Relaxed structures: Fm-3m Ca(100) on Fm-3m ErAs(100)

1 cell of Ca(100) on 1 of ErAs(100), with [01-1] along [011]; the film is strained by +3.3% and +3.3% in the plane and −6.1% along its normal. The learned potential PET-MAD placed the film on the substrate, for up to three pairs of terminations. DFT then relaxed up to 6 Å on each side of the interface, with the rest of the substrate held and the rest of the film rigid, and the same atoms of each slab alone.

The interface (As5Ca5Er5), relaxed in r2SCAN+rVV10:
15
Lattice="4.0578 0 0 0 4.0578 0 0 0 38.4" pbc="T T F"
As 2.027 2.033 6.681
Er 4.054 0.005 6.828
Er 2.027 2.031 9.631
As 4.054 0.002 9.663
Er 0 0 12.554
As 2.029 2.029 12.554
Er 2.03 2.028 15.387
As 0.001 4.057 15.432
Er 0.002 4.057 18.196
As 2.031 2.028 18.343
Ca 2.039 2.022 21.211
Ca 0.012 4.05 23.931
Ca 2.042 2.02 26.6
Ca 0.013 4.045 29.206
Ca 2.043 2.013 31.777

The strained slab of Fm-3m Ca(100) alone (Ca5), relaxed in r2SCAN+rVV10:
5
Lattice="4.0578 0 0 0 4.0578 0 0 0 24" pbc="T T F"
Ca 2.049 2.013 6.833
Ca 0.018 4.045 9.391
Ca 2.049 2.02 11.989
Ca 0.019 4.045 14.596
Ca 2.05 2.013 17.167
